Relaxed crystal structures

Na3MoO3F3 (R3), relaxed in r2SCAN+rVV10:
{"group": "R3", "cell": {"a": 5.564, "c": 14.41}, "sites": [["Mo", "3a", 0, 0, 0.0265], ["Na", "3a", 0, 0, 0.2975], ["Na", "3a", 0, 0, 0.5168], ["Na", "3a", 0, 0, 0.7995], ["O", "9b", 0.0448, 0.3061, 0.0771], ["F", "9b", -0.0255, -0.2796, -0.0777]]}

NaAg(NO3)2 (R-3), relaxed in r2SCAN+rVV10:
{"group": "R-3", "cell": {"a": 5.108, "c": 16.173}, "sites": [["Ag", "3a", 0, 0, 0], ["Na", "3b", 0, 0, 0.5], ["N", "6c", 0, 0, 0.2481], ["O", "18f", 0.2367, -0.0165, 0.2483]]}

Na3CrO3F3 (R3), relaxed in r2SCAN+rVV10:
{"group": "R3", "cell": {"a": 5.507, "c": 13.795}, "sites": [["Cr", "3a", 0, 0, 0.0265], ["Na", "3a", 0, 0, 0.2848], ["Na", "3a", 0, 0, 0.5171], ["Na", "3a", 0, 0, 0.7948], ["O", "9b", 0.0495, 0.2909, 0.0746], ["F", "9b", -0.0333, -0.2797, -0.0784]]}

Na3VO2F4 (P1), relaxed in r2SCAN+rVV10:
{"group": "P1", "cell": {"a": 5.615, "b": 5.691, "c": 5.663, "alpha": 58, "beta": 58.61, "gamma": 58.2}, "sites": [["V", "1a", -0.011, 0.052, 0.012], ["Na", "1a", 0.2707, 0.2983, 0.293], ["Na", "1a", 0.5022, 0.5285, 0.5064], ["Na", "1a", 0.787, 0.7987, 0.7924], ["O", "1a", 0.1198, 0.3246, -0.2257], ["O", "1a", -0.2175, 0.1328, 0.3151], ["F", "1a", 0.3317, -0.2344, 0.1177], ["F", "1a", -0.1223, -0.3147, 0.2025], ["F", "1a", 0.1927, -0.1062, -0.329], ["F", "1a", -0.3429, 0.2159, -0.1112]]}

Na3MnO4F2 (C2), relaxed in r2SCAN+rVV10:
{"group": "C2", "cell": {"a": 13.272, "b": 4.298, "c": 5.526, "beta": 117.83}, "sites": [["Mn", "2a", 0, 0, 0], ["Na", "2b", 0, 0.6275, 0.5], ["Na", "4c", 0.2262, 0.1542, 0.7835], ["O", "4c", 0.0428, 0.2076, 0.8259], ["O", "4c", 0.1009, 0.7846, 0.2076], ["F", "4c", 0.1851, 0.6581, 0.7609]]}

Na3CrO3F3 (P1), no spin, relaxed in r2SCAN+rVV10:
{"group": "P1", "cell": {"a": 6.985, "b": 4.334, "c": 5.582, "alpha": 85.79, "beta": 115.23, "gamma": 71.25}, "sites": [["Cr", "1a", 0, 0, 0], ["Na", "1a", -0.0029, 0.62, 0.4963], ["Na", "1a", 0.4528, 0.9501, 0.7884], ["Na", "1a", 0.5563, 0.3479, 0.223], ["O", "1a", 0.1013, 0.1859, 0.8576], ["O", "1a", 0.934, 0.1928, 0.2069], ["O", "1a", 0.7848, 0.9526, 0.7677], ["F", "1a", 0.2074, 0.6032, 0.2058], ["F", "1a", 0.3631, 0.5062, 0.7647], ["F", "1a", 0.627, 0.8106, 0.2387]]}

Na3CrO3F3 (P1), relaxed in r2SCAN+rVV10:
{"group": "P1", "cell": {"a": 5.524, "b": 5.553, "c": 5.593, "alpha": 59.25, "beta": 60.34, "gamma": 59.54}, "sites": [["Cr", "1a", -0.053, 0.079, -0.005], ["Na", "1a", 0.2356, 0.3015, 0.2647], ["Na", "1a", 0.4779, 0.542, 0.4904], ["Na", "1a", 0.7482, 0.7986, 0.7887], ["O", "1a", 0.1317, 0.3081, -0.2091], ["O", "1a", -0.2131, 0.124, 0.3104], ["O", "1a", -0.3276, 0.2362, -0.1314], ["F", "1a", 0.3047, -0.2468, 0.1184], ["F", "1a", -0.1518, -0.3023, 0.1887], ["F", "1a", 0.1809, -0.1039, -0.3314]]}

Na3VO2F4 (P1), no spin, relaxed in r2SCAN+rVV10:
{"group": "P1", "cell": {"a": 5.627, "b": 5.393, "c": 5.487, "alpha": 58.3, "beta": 61.61, "gamma": 64.61}, "sites": [["V", "1a", 0.008, 0.018, -0.007], ["Na", "1a", 0.3042, 0.312, 0.2044], ["Na", "1a", 0.5121, 0.5427, 0.4761], ["Na", "1a", 0.8038, 0.7807, 0.7171], ["O", "1a", 0.1344, 0.2964, -0.0993], ["O", "1a", -0.0778, -0.2963, 0.2928], ["F", "1a", -0.3037, 0.1907, 0.3041], ["F", "1a", 0.3901, -0.2341, 0.0452], ["F", "1a", 0.1812, -0.0843, -0.3455], ["F", "1a", -0.2828, 0.194, -0.1624]]}

Na2NiO2 (Immm), relaxed in r2SCAN+rVV10:
{"group": "Immm", "cell": {"a": 4.521, "b": 2.819, "c": 9.406}, "sites": [["Ni", "2a", 0, 0, 0], ["Na", "4i", 0, 0, 0.3235], ["O", "4j", 0, 0.5, 0.1316]]}

Na2NiO2 (Cmc21), relaxed in r2SCAN+rVV10:
{"group": "Cmc2_1", "cell": {"a": 2.798, "b": 9.963, "c": 8.234}, "sites": [["Ni", "4a", 0, 0.1213, 0], ["Na", "4a", 0, 0.3965, 0.1545], ["Na", "4a", 0, 0.1508, 0.3322], ["O", "4a", 0, 0.7206, 0.0948], ["O", "4a", 0, 0.52, 0.912]]}
